Relaxed structures from a DFT study of Ta on Mo's site in free-standing monolayer MoS2 (2H) under 4% biaxial tension

They can include metastable forms and reference structures, such as a clean host or a free molecule. Learned potentials proposed many of the starting structures, and made any amorphous part.

A slab (Mo35S72Ta, charge +2, net moment 1 μB), relaxed in r2SCAN+rVV10:
108
Lattice="19.7951 0 0 -9.8976 17.1431 0 0 0 19" pbc="T T F"
S 3.303 1.906 7.987
S 6.601 1.903 7.985
S 9.899 1.905 7.987
S 13.196 1.903 7.987
S 16.493 1.905 7.99
S -0.001 1.954 7.982
S -1.654 4.79 7.983
S 1.655 4.789 7.982
S 4.949 4.764 7.983
S 8.249 4.761 7.987
S 11.549 4.761 7.988
S 14.847 4.764 7.986
S -3.3 7.627 7.983
S 0 7.633 7.982
S 3.301 7.627 7.982
S 6.6 7.619 7.986
S 9.899 7.62 7.987
S 13.197 7.618 7.987
S -4.942 10.471 7.984
S -1.648 10.478 7.985
S 1.649 10.478 7.985
S 4.943 10.472 7.984
S 8.246 10.476 7.986
S 11.55 10.476 7.986
S -6.576 13.315 7.986
S -3.287 13.327 7.985
S 0.001 13.332 7.986
S 3.288 13.327 7.986
S 6.577 13.316 7.987
S 9.898 13.33 7.99
S -8.204 16.164 7.983
S -4.922 16.18 7.985
S -1.641 16.188 7.985
S 1.643 16.188 7.986
S 4.922 16.18 7.987
S 8.204 16.165 7.985
Ta 0.001 -0.001 9.498
Mo 9.898 0 9.502
Mo -1.66 2.892 9.498
Mo 1.661 2.891 9.496
Mo 4.95 2.858 9.497
Mo 8.249 2.857 9.5
Mo 11.547 2.857 9.501
Mo 14.846 2.857 9.5
Mo -3.303 5.728 9.499
Mo 0.001 5.733 9.497
Mo 3.304 5.728 9.497
Mo 6.6 5.714 9.498
Mo 9.898 5.714 9.5
Mo 13.197 5.714 9.5
Mo -4.949 8.571 9.5
Mo -1.65 8.577 9.499
Mo 1.651 8.577 9.499
Mo 4.95 8.571 9.499
Mo 8.249 8.571 9.5
Mo 11.548 8.571 9.5
Mo -6.588 11.418 9.501
Mo -3.294 11.425 9.501
Mo 0 11.429 9.501
Mo 3.296 11.425 9.501
Mo 6.589 11.418 9.5
Mo 9.898 11.427 9.5
Mo -8.223 14.259 9.499
Mo -4.932 14.276 9.5
Mo -1.644 14.284 9.501
Mo 1.645 14.284 9.502
Mo 4.933 14.276 9.502
Mo 8.224 14.259 9.5
Mo -6.563 17.136 9.498
Mo -3.285 17.14 9.5
Mo 3.286 17.14 9.502
Mo 6.563 17.134 9.5
S 3.302 1.907 11.007
S 6.599 1.904 11.013
S 9.898 1.906 11.014
S 13.196 1.903 11.015
S 16.495 1.906 11.009
S 0.001 1.955 11.012
S -1.653 4.79 11.012
S 1.655 4.789 11.011
S 4.948 4.764 11.011
S 8.247 4.762 11.012
S 11.548 4.762 11.013
S 14.848 4.764 11.014
S -3.299 7.626 11.016
S 0.001 7.631 11.014
S 3.301 7.626 11.014
S 6.599 7.618 11.012
S 9.898 7.62 11.013
S 13.197 7.618 11.014
S -4.942 10.471 11.017
S -1.648 10.476 11.016
S 1.649 10.476 11.015
S 4.944 10.471 11.016
S 8.246 10.475 11.014
S 11.55 10.476 11.014
S -6.577 13.316 11.014
S -3.288 13.327 11.017
S 0 13.331 11.017
S 3.289 13.326 11.018
S 6.578 13.315 11.015
S 9.898 13.33 11.01
S -8.204 16.166 11.013
S -4.923 16.182 11.013
S -1.643 16.188 11.017
S 1.643 16.188 11.018
S 4.923 16.181 11.016
S 8.206 16.166 11.014

A slab (Mo35S72Ta, charge +1), relaxed in r2SCAN+rVV10:
108
Lattice="19.7951 0 0 -9.8976 17.1431 0 0 0 19" pbc="T T F"
S 0.002 1.947 7.984
S 3.305 1.909 7.996
S 6.602 1.905 7.988
S 9.897 1.905 7.981
S 13.193 1.905 7.982
S 16.493 1.909 7.99
S -1.653 4.784 7.991
S 1.655 4.783 7.993
S 4.95 4.766 7.991
S 8.248 4.763 7.985
S 11.547 4.763 7.983
S 14.846 4.767 7.986
S -3.298 7.627 7.984
S 0.001 7.63 7.986
S 3.299 7.626 7.985
S 6.598 7.618 7.986
S 9.898 7.618 7.985
S 13.198 7.619 7.984
S -4.941 10.471 7.982
S -1.647 10.476 7.981
S 1.647 10.476 7.981
S 4.942 10.47 7.981
S 8.246 10.472 7.986
S 11.55 10.472 7.986
S -6.582 13.318 7.987
S -3.289 13.327 7.981
S 0 13.329 7.978
S 3.29 13.326 7.978
S 6.584 13.317 7.985
S 9.899 13.327 7.99
S -8.211 16.171 7.982
S -4.928 16.185 7.988
S -1.643 16.186 7.979
S 1.642 16.186 7.977
S 4.929 16.184 7.982
S 8.216 16.171 7.979
Ta 0.001 0 9.502
Mo -1.661 2.885 9.502
Mo 1.662 2.885 9.506
Mo 4.952 2.858 9.504
Mo 8.251 2.857 9.499
Mo 11.546 2.857 9.496
Mo 14.845 2.858 9.497
Mo -3.303 5.729 9.501
Mo 0 5.731 9.504
Mo 3.303 5.728 9.505
Mo 6.6 5.716 9.502
Mo 9.898 5.714 9.499
Mo 13.196 5.716 9.499
Mo -4.946 8.573 9.5
Mo -1.648 8.578 9.501
Mo 1.649 8.578 9.501
Mo 4.946 8.573 9.5
Mo 8.248 8.569 9.5
Mo 11.548 8.569 9.5
Mo -6.587 11.418 9.499
Mo -3.292 11.425 9.498
Mo 0 11.428 9.497
Mo 3.293 11.426 9.496
Mo 6.588 11.418 9.497
Mo 9.898 11.427 9.499
Mo -8.229 14.261 9.501
Mo -4.934 14.277 9.499
Mo -1.643 14.281 9.496
Mo 1.644 14.281 9.493
Mo 4.935 14.277 9.494
Mo 8.231 14.262 9.498
Mo -6.567 17.139 9.503
Mo -3.284 17.139 9.499
Mo 0.001 17.139 9.495
Mo 3.286 17.139 9.493
Mo 6.569 17.139 9.496
S -0.001 1.944 11.023
S 3.306 1.907 11.013
S 6.606 1.903 11.014
S 9.9 1.903 11.012
S 13.193 1.902 11.008
S 16.489 1.906 11.007
S -1.656 4.784 11.015
S 1.655 4.784 11.017
S 4.952 4.766 11.017
S 8.251 4.762 11.015
S 11.547 4.761 11.013
S 14.844 4.765 11.013
S -3.299 7.629 11.018
S 0 7.633 11.019
S 3.3 7.629 11.019
S 6.599 7.62 11.016
S 9.898 7.618 11.015
S 13.197 7.619 11.015
S -4.94 10.472 11.016
S -1.646 10.479 11.016
S 1.647 10.48 11.015
S 4.941 10.473 11.015
S 8.245 10.473 11.012
S 11.55 10.473 11.013
S -6.581 13.317 11.012
S -3.287 13.327 11.014
S 0.001 13.331 11.012
S 3.289 13.328 11.01
S 6.581 13.319 11.007
S 9.897 13.326 11.009
S -8.211 16.169 11.021
S -4.925 16.183 11.012
S -1.64 16.185 11.013
S 1.643 16.185 11.01
S 4.927 16.183 11.006
S 8.212 16.17 11.019

A slab (Mo35S72Ta, charge +1, net moment 2 μB), relaxed in r2SCAN+rVV10:
108
Lattice="19.7951 0 0 -9.8976 17.1431 0 0 0 19" pbc="T T F"
S 3.302 1.906 7.987
S 6.6 1.902 7.984
S 9.898 1.904 7.986
S 13.196 1.902 7.985
S 16.493 1.906 7.988
S -0.001 1.953 7.981
S -1.654 4.788 7.982
S 1.654 4.787 7.981
S 4.948 4.763 7.983
S 8.248 4.761 7.985
S 11.548 4.761 7.986
S 14.848 4.763 7.985
S -3.3 7.626 7.982
S 0 7.63 7.982
S 3.3 7.626 7.981
S 6.599 7.619 7.984
S 9.898 7.62 7.985
S 13.197 7.618 7.985
S -4.943 10.472 7.982
S -1.648 10.477 7.984
S 1.648 10.477 7.983
S 4.943 10.472 7.982
S 8.246 10.476 7.984
S 11.55 10.476 7.984
S -6.578 13.317 7.983
S -3.289 13.328 7.983
S 0 13.332 7.985
S 3.289 13.328 7.984
S 6.578 13.317 7.983
S 9.897 13.33 7.987
S -8.205 16.165 7.982
S -4.924 16.181 7.983
S -1.643 16.188 7.984
S 1.643 16.188 7.984
S 4.923 16.18 7.984
S 8.205 16.166 7.982
Ta 0.001 -0.001 9.499
Mo 9.897 0 9.501
Mo -1.662 2.891 9.499
Mo 1.662 2.89 9.499
Mo 4.95 2.858 9.499
Mo 8.248 2.857 9.5
Mo 11.547 2.857 9.501
Mo 14.845 2.858 9.5
Mo -3.302 5.727 9.499
Mo 0 5.732 9.499
Mo 3.302 5.727 9.498
Mo 6.598 5.714 9.499
Mo 9.898 5.714 9.499
Mo 13.197 5.714 9.5
Mo -4.949 8.571 9.5
Mo -1.65 8.576 9.5
Mo 1.65 8.576 9.499
Mo 4.949 8.571 9.499
Mo 8.248 8.571 9.499
Mo 11.547 8.571 9.499
Mo -6.588 11.42 9.5
Mo -3.296 11.425 9.5
Mo 0 11.428 9.501
Mo 3.295 11.425 9.5
Mo 6.588 11.419 9.5
Mo 9.897 11.426 9.499
Mo -8.225 14.258 9.5
Mo -4.934 14.277 9.5
Mo -1.645 14.284 9.501
Mo 1.645 14.284 9.501
Mo 4.933 14.276 9.501
Mo 8.225 14.258 9.5
Mo -6.563 17.137 9.499
Mo -3.287 17.138 9.5
Mo 3.286 17.138 9.501
Mo 6.562 17.136 9.5
S 3.302 1.907 11.011
S 6.599 1.903 11.015
S 9.897 1.905 11.015
S 13.196 1.903 11.016
S 16.494 1.906 11.012
S 0 1.954 11.017
S -1.653 4.788 11.016
S 1.654 4.787 11.015
S 4.947 4.764 11.014
S 8.247 4.761 11.013
S 11.548 4.761 11.014
S 14.848 4.763 11.015
S -3.3 7.626 11.017
S 0 7.63 11.016
S 3.3 7.625 11.016
S 6.599 7.618 11.013
S 9.897 7.62 11.013
S 13.196 7.618 11.014
S -4.944 10.472 11.017
S -1.648 10.476 11.017
S 1.648 10.476 11.016
S 4.943 10.471 11.017
S 8.246 10.476 11.014
S 11.549 10.476 11.015
S -6.578 13.317 11.017
S -3.29 13.328 11.018
S 0 13.331 11.018
S 3.289 13.327 11.018
S 6.578 13.316 11.017
S 9.898 13.329 11.012
S -8.205 16.165 11.018
S -4.925 16.181 11.017
S -1.644 16.188 11.018
S 1.643 16.188 11.019
S 4.924 16.181 11.018
S 8.205 16.166 11.018

A slab (Mo35S72Ta, net moment 1 μB), relaxed in r2SCAN+rVV10:
108
Lattice="19.7951 0 0 -9.8976 17.1431 0 0 0 19" pbc="T T F"
S 0.001 1.945 7.978
S 3.306 1.909 7.99
S 6.603 1.904 7.985
S 9.898 1.904 7.981
S 13.194 1.904 7.982
S 16.491 1.908 7.988
S -1.653 4.783 7.985
S 1.655 4.782 7.986
S 4.95 4.766 7.986
S 8.249 4.762 7.983
S 11.547 4.763 7.982
S 14.846 4.766 7.984
S -3.298 7.627 7.981
S 0 7.63 7.982
S 3.299 7.627 7.982
S 6.598 7.619 7.983
S 9.898 7.618 7.983
S 13.198 7.62 7.983
S -4.941 10.472 7.981
S -1.647 10.477 7.98
S 1.647 10.477 7.98
S 4.942 10.471 7.98
S 8.246 10.473 7.984
S 11.551 10.473 7.985
S -6.583 13.319 7.985
S -3.29 13.328 7.981
S 0 13.33 7.979
S 3.291 13.328 7.979
S 6.584 13.319 7.983
S 9.899 13.327 7.988
S -8.213 16.171 7.978
S -4.929 16.185 7.985
S -1.643 16.186 7.98
S 1.642 16.186 7.979
S 4.929 16.184 7.982
S 8.214 16.171 7.977
Ta 0 0 9.5
Mo -1.662 2.884 9.5
Mo 1.664 2.884 9.501
Mo 4.953 2.859 9.501
Mo 8.251 2.857 9.499
Mo 11.546 2.857 9.498
Mo 14.844 2.859 9.498
Mo -3.301 5.728 9.5
Mo 0 5.73 9.501
Mo 3.302 5.728 9.501
Mo 6.6 5.716 9.5
Mo 9.898 5.714 9.499
Mo 13.197 5.716 9.499
Mo -4.946 8.573 9.5
Mo -1.649 8.578 9.5
Mo 1.649 8.578 9.5
Mo 4.946 8.573 9.5
Mo 8.248 8.57 9.5
Mo 11.548 8.57 9.5
Mo -6.587 11.42 9.5
Mo -3.293 11.425 9.499
Mo 0 11.428 9.498
Mo 3.294 11.426 9.498
Mo 6.588 11.419 9.499
Mo 9.898 11.426 9.5
Mo -8.231 14.26 9.5
Mo -4.935 14.278 9.5
Mo -1.644 14.282 9.498
Mo 1.644 14.282 9.497
Mo 4.936 14.278 9.497
Mo 8.232 14.26 9.499
Mo -6.568 17.141 9.501
Mo -3.286 17.138 9.5
Mo 0 17.14 9.498
Mo 3.286 17.138 9.497
Mo 6.568 17.14 9.499
S 0 1.945 11.023
S 3.306 1.908 11.013
S 6.604 1.903 11.015
S 9.899 1.903 11.015
S 13.193 1.903 11.013
S 16.49 1.907 11.01
S -1.654 4.783 11.016
S 1.655 4.783 11.016
S 4.951 4.766 11.016
S 8.25 4.762 11.016
S 11.548 4.762 11.015
S 14.846 4.766 11.014
S -3.299 7.628 11.018
S 0 7.63 11.018
S 3.299 7.628 11.018
S 6.598 7.62 11.016
S 9.898 7.618 11.016
S 13.198 7.619 11.016
S -4.941 10.472 11.018
S -1.646 10.478 11.018
S 1.647 10.478 11.017
S 4.942 10.473 11.017
S 8.245 10.473 11.014
S 11.551 10.473 11.015
S -6.582 13.319 11.016
S -3.289 13.328 11.017
S 0.001 13.33 11.016
S 3.29 13.328 11.015
S 6.583 13.319 11.013
S 9.898 13.326 11.012
S -8.213 16.17 11.023
S -4.929 16.184 11.016
S -1.642 16.186 11.017
S 1.643 16.186 11.015
S 4.928 16.184 11.013
S 8.213 16.17 11.023

A slab (Mo35S72Ta, charge +1), relaxed in HSE06:
108
Lattice="19.6581 0 0 -9.829 17.0244 0 0 0 19" pbc="T T F"
S 0.001 1.948 7.996
S 3.283 1.897 8.01
S 6.557 1.893 7.998
S 9.827 1.894 7.989
S 13.099 1.894 7.988
S 16.377 1.898 8
S 4.917 4.734 8.003
S 8.19 4.731 7.995
S 11.465 4.732 7.991
S 14.741 4.737 7.995
S -1.644 4.759 8.002
S 1.646 4.757 8.006
S -3.276 7.577 7.994
S 0.001 7.58 7.996
S 3.277 7.574 7.996
S 6.552 7.564 7.997
S 9.828 7.565 7.995
S 13.105 7.567 7.994
S -4.906 10.397 7.993
S -1.635 10.403 7.991
S 1.635 10.402 7.989
S 4.906 10.394 7.99
S 8.188 10.396 7.996
S 11.471 10.397 7.997
S -6.532 13.221 8
S -3.265 13.233 7.991
S -0.002 13.235 7.985
S 3.263 13.231 7.984
S 6.534 13.219 7.993
S 9.831 13.233 8.003
S -8.142 16.053 7.995
S -4.888 16.072 8
S -1.631 16.075 7.987
S 1.627 16.074 7.982
S 4.887 16.071 7.989
S 8.147 16.052 7.989
Ta 0 0 9.505
Mo 4.918 2.839 9.508
Mo 8.195 2.838 9.502
Mo 11.464 2.838 9.496
Mo 14.74 2.84 9.498
Mo -1.652 2.874 9.505
Mo 1.651 2.873 9.51
Mo -3.283 5.693 9.504
Mo 0 5.696 9.508
Mo 3.283 5.692 9.51
Mo 6.555 5.677 9.506
Mo 9.829 5.675 9.502
Mo 13.103 5.677 9.501
Mo -4.912 8.514 9.503
Mo -1.637 8.521 9.504
Mo 1.637 8.521 9.504
Mo 4.912 8.513 9.504
Mo 8.19 8.509 9.503
Mo 11.468 8.508 9.503
Mo -6.54 11.335 9.503
Mo -3.268 11.345 9.501
Mo 0 11.349 9.498
Mo 3.269 11.346 9.497
Mo 6.54 11.335 9.499
Mo 9.829 11.346 9.502
Mo -8.167 14.156 9.504
Mo -4.896 14.176 9.503
Mo -1.63 14.182 9.497
Mo 1.631 14.182 9.492
Mo 4.896 14.176 9.493
Mo 8.166 14.157 9.499
Mo -6.514 17.018 9.507
Mo -3.257 17.021 9.502
Mo 0 17.021 9.494
Mo 3.257 17.021 9.492
Mo 6.514 17.018 9.496
S -0.004 1.945 11.018
S 3.285 1.895 11.008
S 6.563 1.89 11.01
S 9.832 1.89 11.005
S 13.098 1.89 11.001
S 16.371 1.894 10.999
S 4.92 4.735 11.015
S 8.195 4.729 11.012
S 11.466 4.728 11.008
S 14.738 4.733 11.007
S -1.648 4.758 11.01
S 1.644 4.758 11.013
S -3.278 7.578 11.014
S 0 7.584 11.015
S 3.277 7.58 11.016
S 6.554 7.567 11.013
S 9.829 7.564 11.011
S 13.105 7.565 11.011
S -4.905 10.398 11.013
S -1.634 10.408 11.012
S 1.635 10.409 11.01
S 4.905 10.4 11.01
S 8.186 10.399 11.008
S 11.47 10.397 11.009
S -6.53 13.219 11.007
S -3.26 13.233 11.01
S 0.002 13.239 11.006
S 3.262 13.235 11.003
S 6.529 13.221 11
S 9.827 13.232 11.002
S -8.144 16.05 11.016
S -4.883 16.069 11.008
S -1.625 16.073 11.007
S 1.629 16.073 11.002
S 4.883 16.07 10.997
S 8.14 16.051 11.011

A slab (Mo35S72Ta, net moment 1 μB), relaxed in HSE06:
108
Lattice="19.6581 0 0 -9.829 17.0244 0 0 0 19" pbc="T T F"
S 0 1.946 7.987
S 3.284 1.896 8
S 6.558 1.891 7.993
S 9.828 1.892 7.989
S 13.099 1.892 7.989
S 16.375 1.896 7.996
S 4.917 4.734 7.994
S 8.191 4.73 7.991
S 11.466 4.731 7.989
S 14.741 4.735 7.991
S -1.645 4.758 7.993
S 1.645 4.756 7.995
S -3.277 7.577 7.989
S 0 7.58 7.99
S 3.277 7.575 7.99
S 6.553 7.566 7.991
S 9.829 7.565 7.991
S 13.105 7.567 7.991
S -4.907 10.398 7.989
S -1.636 10.405 7.988
S 1.635 10.404 7.987
S 4.906 10.397 7.987
S 8.188 10.398 7.992
S 11.471 10.399 7.993
S -6.532 13.221 7.994
S -3.266 13.234 7.989
S -0.001 13.237 7.986
S 3.264 13.233 7.986
S 6.533 13.221 7.99
S 9.83 13.232 7.998
S -8.143 16.051 7.987
S -4.888 16.071 7.994
S -1.631 16.074 7.987
S 1.628 16.074 7.985
S 4.887 16.07 7.989
S 8.144 16.052 7.985
Ta 0 -0.001 9.501
Mo 4.919 2.84 9.502
Mo 8.194 2.838 9.5
Mo 11.465 2.838 9.497
Mo 14.739 2.84 9.498
Mo -1.654 2.873 9.5
Mo 1.653 2.872 9.503
Mo -3.282 5.692 9.5
Mo 0 5.695 9.502
Mo 3.281 5.692 9.502
Mo 6.555 5.677 9.501
Mo 9.829 5.675 9.5
Mo 13.103 5.677 9.499
Mo -4.913 8.513 9.501
Mo -1.638 8.52 9.501
Mo 1.638 8.52 9.5
Mo 4.912 8.513 9.5
Mo 8.19 8.509 9.5
Mo 11.467 8.509 9.5
Mo -6.54 11.337 9.501
Mo -3.27 11.346 9.5
Mo 0 11.35 9.499
Mo 3.269 11.346 9.498
Mo 6.54 11.337 9.499
Mo 9.829 11.344 9.5
Mo -8.168 14.155 9.501
Mo -4.897 14.177 9.501
Mo -1.632 14.183 9.499
Mo 1.631 14.183 9.496
Mo 4.897 14.177 9.496
Mo 8.168 14.156 9.499
Mo -6.514 17.02 9.502
Mo -3.259 17.02 9.5
Mo 0 17.022 9.497
Mo 3.259 17.02 9.496
Mo 6.513 17.019 9.497
S -0.002 1.945 11.015
S 3.284 1.896 11.005
S 6.56 1.891 11.009
S 9.83 1.891 11.007
S 13.099 1.89 11.004
S 16.373 1.895 11
S 4.918 4.734 11.01
S 8.193 4.729 11.01
S 11.466 4.729 11.008
S 14.74 4.734 11.007
S -1.646 4.757 11.008
S 1.644 4.757 11.009
S -3.278 7.576 11.012
S 0 7.581 11.012
S 3.277 7.577 11.012
S 6.553 7.567 11.01
S 9.829 7.565 11.01
S 13.105 7.566 11.01
S -4.906 10.398 11.012
S -1.635 10.406 11.011
S 1.635 10.407 11.01
S 4.906 10.399 11.01
S 8.187 10.399 11.007
S 11.47 10.398 11.008
S -6.532 13.221 11.009
S -3.264 13.234 11.011
S 0.001 13.238 11.009
S 3.264 13.235 11.007
S 6.531 13.222 11.005
S 9.828 13.232 11.003
S -8.144 16.051 11.015
S -4.887 16.07 11.009
S -1.628 16.074 11.01
S 1.629 16.074 11.007
S 4.886 16.07 11.003
S 8.142 16.051 11.013

A slab (Mo35S72Ta, charge -1), relaxed in r2SCAN+rVV10:
108
Lattice="19.7951 0 0 -9.8976 17.1431 0 0 0 19" pbc="T T F"
S 0.001 1.939 7.97
S 3.304 1.907 7.985
S 6.6 1.902 7.984
S 9.898 1.903 7.982
S 13.195 1.902 7.983
S 16.492 1.907 7.984
S -1.653 4.775 7.982
S 1.653 4.775 7.981
S 4.948 4.764 7.984
S 8.248 4.761 7.983
S 11.548 4.761 7.983
S 14.848 4.765 7.984
S -3.298 7.625 7.981
S 0 7.624 7.982
S 3.298 7.624 7.981
S 6.597 7.619 7.983
S 9.898 7.619 7.983
S 13.198 7.62 7.983
S -4.943 10.474 7.981
S -1.647 10.477 7.981
S 1.648 10.477 7.98
S 4.943 10.473 7.98
S 8.245 10.475 7.984
S 11.55 10.475 7.984
S -6.588 13.323 7.981
S -3.295 13.33 7.982
S 0 13.33 7.98
S 3.295 13.33 7.98
S 6.589 13.323 7.981
S 9.898 13.327 7.984
S -8.218 16.173 7.97
S -4.936 16.186 7.981
S -1.646 16.186 7.98
S 1.645 16.186 7.979
S 4.936 16.186 7.98
S 8.218 16.172 7.97
Ta 0 0 9.5
Mo 3.326 0.002 9.5
Mo 16.47 0.001 9.499
Mo 1.665 2.878 9.5
Mo 4.952 2.858 9.5
Mo 8.25 2.855 9.499
Mo 11.547 2.855 9.499
Mo 14.844 2.858 9.499
Mo 18.13 2.878 9.5
Mo -3.299 5.725 9.5
Mo 0 5.723 9.5
Mo 3.299 5.724 9.5
Mo 6.598 5.715 9.5
Mo 9.898 5.714 9.5
Mo 13.197 5.715 9.499
Mo -4.946 8.573 9.5
Mo -1.649 8.576 9.5
Mo 1.649 8.576 9.5
Mo 4.945 8.573 9.5
Mo 8.247 8.571 9.5
Mo 11.548 8.57 9.5
Mo -6.588 11.423 9.5
Mo -3.295 11.426 9.5
Mo 0 11.428 9.499
Mo 3.295 11.426 9.499
Mo 6.588 11.423 9.499
Mo 9.897 11.426 9.5
Mo -4.941 14.281 9.5
Mo -1.646 14.282 9.499
Mo 1.646 14.282 9.498
Mo 4.941 14.281 9.498
Mo 8.238 14.26 9.5
Mo 11.558 14.26 9.5
Mo -3.29 17.137 9.499
Mo 0 17.139 9.498
Mo 3.29 17.136 9.498
S 0 1.939 11.03
S 3.305 1.907 11.015
S 6.601 1.902 11.016
S 9.898 1.902 11.016
S 13.195 1.901 11.014
S 16.491 1.907 11.015
S -1.653 4.775 11.019
S 1.653 4.775 11.019
S 4.948 4.764 11.016
S 8.248 4.761 11.016
S 11.548 4.761 11.016
S 14.847 4.764 11.016
S -3.298 7.625 11.019
S 0 7.624 11.018
S 3.298 7.625 11.019
S 6.597 7.62 11.016
S 9.898 7.619 11.017
S 13.198 7.619 11.017
S -4.942 10.474 11.019
S -1.647 10.477 11.018
S 1.648 10.477 11.018
S 4.943 10.474 11.018
S 8.244 10.475 11.016
S 11.551 10.475 11.016
S -6.588 13.323 11.019
S -3.294 13.33 11.017
S 0.001 13.33 11.017
S 3.295 13.33 11.016
S 6.588 13.324 11.017
S 9.898 13.327 11.016
S -8.218 16.173 11.03
S -4.936 16.186 11.019
S -1.645 16.186 11.018
S 1.645 16.185 11.017
S 4.935 16.186 11.018
S 8.218 16.172 11.03

A slab (Mo35S72Ta, charge -1), relaxed in HSE06:
108
Lattice="19.6581 0 0 -9.829 17.0244 0 0 0 19" pbc="T T F"
S 0 1.935 7.976
S 3.283 1.895 7.994
S 6.556 1.89 7.992
S 9.829 1.89 7.99
S 13.102 1.89 7.991
S 16.375 1.896 7.993
S -1.642 4.745 7.99
S 1.642 4.745 7.99
S 4.914 4.733 7.992
S 8.191 4.729 7.991
S 11.468 4.729 7.991
S 14.744 4.733 7.992
S -3.275 7.573 7.99
S 0 7.572 7.991
S 3.275 7.573 7.989
S 6.552 7.567 7.991
S 9.829 7.566 7.991
S 13.107 7.567 7.991
S -4.908 10.401 7.989
S -1.636 10.405 7.989
S 1.636 10.405 7.989
S 4.908 10.401 7.988
S 8.188 10.402 7.992
S 11.471 10.402 7.992
S -6.541 13.229 7.989
S -3.271 13.238 7.99
S 0 13.238 7.988
S 3.271 13.238 7.989
S 6.542 13.229 7.988
S 9.83 13.233 7.994
S -8.153 16.057 7.976
S -4.899 16.075 7.989
S -1.633 16.074 7.988
S 1.633 16.074 7.987
S 4.899 16.075 7.987
S 8.154 16.056 7.975
Ta 0 0 9.5
Mo 3.308 0.003 9.5
Mo 16.35 0.003 9.499
Mo 4.92 2.84 9.5
Mo 8.193 2.837 9.499
Mo 11.466 2.837 9.499
Mo 14.739 2.84 9.499
Mo 1.657 2.863 9.501
Mo 18.001 2.863 9.5
Mo -3.277 5.687 9.5
Mo 0 5.685 9.501
Mo 3.277 5.687 9.5
Mo 6.553 5.676 9.5
Mo 9.829 5.675 9.5
Mo 13.105 5.677 9.5
Mo -4.911 8.514 9.5
Mo -1.637 8.517 9.5
Mo 1.638 8.517 9.5
Mo 4.912 8.514 9.5
Mo 8.19 8.511 9.5
Mo 11.469 8.511 9.5
Mo -6.542 11.343 9.5
Mo -3.271 11.347 9.5
Mo 0 11.349 9.499
Mo 3.272 11.347 9.499
Mo 6.542 11.343 9.499
Mo 9.829 11.344 9.5
Mo -4.906 14.182 9.5
Mo -1.634 14.184 9.499
Mo 1.634 14.184 9.498
Mo 4.906 14.182 9.498
Mo 8.178 14.157 9.499
Mo 11.48 14.158 9.5
Mo -3.265 17.019 9.499
Mo 0 17.021 9.498
Mo 3.265 17.018 9.498
S -0.001 1.935 11.025
S 3.284 1.895 11.007
S 6.557 1.889 11.008
S 9.83 1.89 11.007
S 13.102 1.889 11.006
S 16.375 1.895 11.006
S -1.643 4.745 11.011
S 1.643 4.745 11.012
S 4.915 4.733 11.008
S 8.191 4.729 11.008
S 11.467 4.729 11.008
S 14.744 4.733 11.008
S -3.275 7.573 11.011
S 0 7.573 11.01
S 3.275 7.573 11.011
S 6.551 7.567 11.009
S 9.829 7.566 11.009
S 13.107 7.567 11.009
S -4.908 10.401 11.011
S -1.635 10.405 11.01
S 1.636 10.405 11.01
S 4.908 10.401 11.01
S 8.187 10.402 11.008
S 11.471 10.402 11.008
S -6.541 13.229 11.011
S -3.27 13.238 11.009
S 0 13.239 11.009
S 3.271 13.238 11.008
S 6.541 13.229 11.01
S 9.829 13.233 11.007
S -8.153 16.057 11.025
S -4.898 16.075 11.011
S -1.632 16.074 11.009
S 1.633 16.074 11.009
S 4.898 16.074 11.01
S 8.153 16.056 11.024
